Relaxed crystal structures

KPdSn3 (I4mm), relaxed in r2SCAN:
{"group": "I4mm", "cell": {"a": 4.84, "c": 11.506}, "sites": [["K", "2a", 0, 0, 0], ["Pd", "2a", 0, 0, 0.3607], ["Sn", "2a", 0, 0, 0.5923], ["Sn", "4b", 0, 0.5, 0.2562]]}

Zr5PdSn3 (P63/mcm), relaxed in r2SCAN:
{"group": "P6_3/mcm", "cell": {"a": 8.721, "c": 5.878}, "sites": [["Zr", "4d", "1/3", "2/3", 0], ["Zr", "6g", 0.2708, 0, 0.25], ["Sn", "6g", 0.6146, 0, 0.25], ["Pd", "2b", 0, 0, 0]]}

Zr2NiPdSn2 (P-4m2), relaxed in r2SCAN:
{"group": "P-4m2", "cell": {"a": 4.401, "c": 6.275}, "sites": [["Ni", "1a", 0, 0, 0], ["Pd", "1c", 0.5, 0.5, 0.5], ["Zr", "2g", 0, 0.5, 0.2383], ["Sn", "2g", 0, 0.5, 0.756]]}

Zr8CoNi3Pd4Sn8 (I-4m2), relaxed in r2SCAN:
{"group": "I-4m2", "cell": {"a": 8.795, "c": 12.585}, "sites": [["Co", "2a", 0, 0, 0], ["Ni", "2b", 0, 0, 0.5], ["Ni", "4f", 0, 0.5, -0.0005], ["Pd", "8h", 0.2504, 0.7504, 0.25], ["Zr", "8i", 0, 0.2484, 0.1185], ["Zr", "8i", 0, 0.2506, 0.619], ["Sn", "8i", 0, 0.2499, 0.3786], ["Sn", "8i", 0, 0.249, 0.8792]]}

Zr7NbNi4Pd4Sn8 (Imm2), relaxed in r2SCAN:
{"group": "Imm2", "cell": {"a": 8.773, "b": 8.772, "c": 12.519}, "sites": [["Nb", "2a", 0, 0, 0.1173], ["Zr", "2a", 0, 0, 0.6189], ["Zr", "2b", 0, 0.5, 0.1192], ["Zr", "2b", 0, 0.5, 0.6183], ["Zr", "8e", 0.2491, 0.2505, 0.381], ["Sn", "2a", 0, 0, 0.378], ["Sn", "2a", 0, 0, 0.8796], ["Sn", "2b", 0, 0.5, 0.3782], ["Sn", "2b", 0, 0.5, 0.8777], ["Sn", "8e", 0.2485, 0.2489, 0.1215], ["Ni", "4d", 0, 0.2442, 0.0026], ["Ni", "4d", 0, 0.2503, 0.5], ["Pd", "4c", 0.2456, 0, 0.248], ["Pd", "4c", 0.2498, 0, 0.7498]]}

ScZr7Ni4Pd4Sn8 (Imm2), relaxed in r2SCAN:
{"group": "Imm2", "cell": {"a": 8.784, "b": 8.811, "c": 12.583}, "sites": [["Sc", "2a", 0, 0, 0.1202], ["Zr", "2a", 0, 0, 0.6193], ["Zr", "2b", 0, 0.5, 0.1189], ["Zr", "2b", 0, 0.5, 0.619], ["Zr", "8e", 0.2503, 0.2502, 0.3804], ["Sn", "2a", 0, 0, 0.3788], ["Sn", "2a", 0, 0, 0.8805], ["Sn", "2b", 0, 0.5, 0.3787], ["Sn", "2b", 0, 0.5, 0.8787], ["Sn", "8e", 0.249, 0.2492, 0.1209], ["Ni", "4d", 0, 0.2536, -0.0018], ["Ni", "4d", 0, 0.2497, 0.5], ["Pd", "4c", 0.2513, 0, 0.2505], ["Pd", "4c", 0.2495, 0, 0.7498]]}
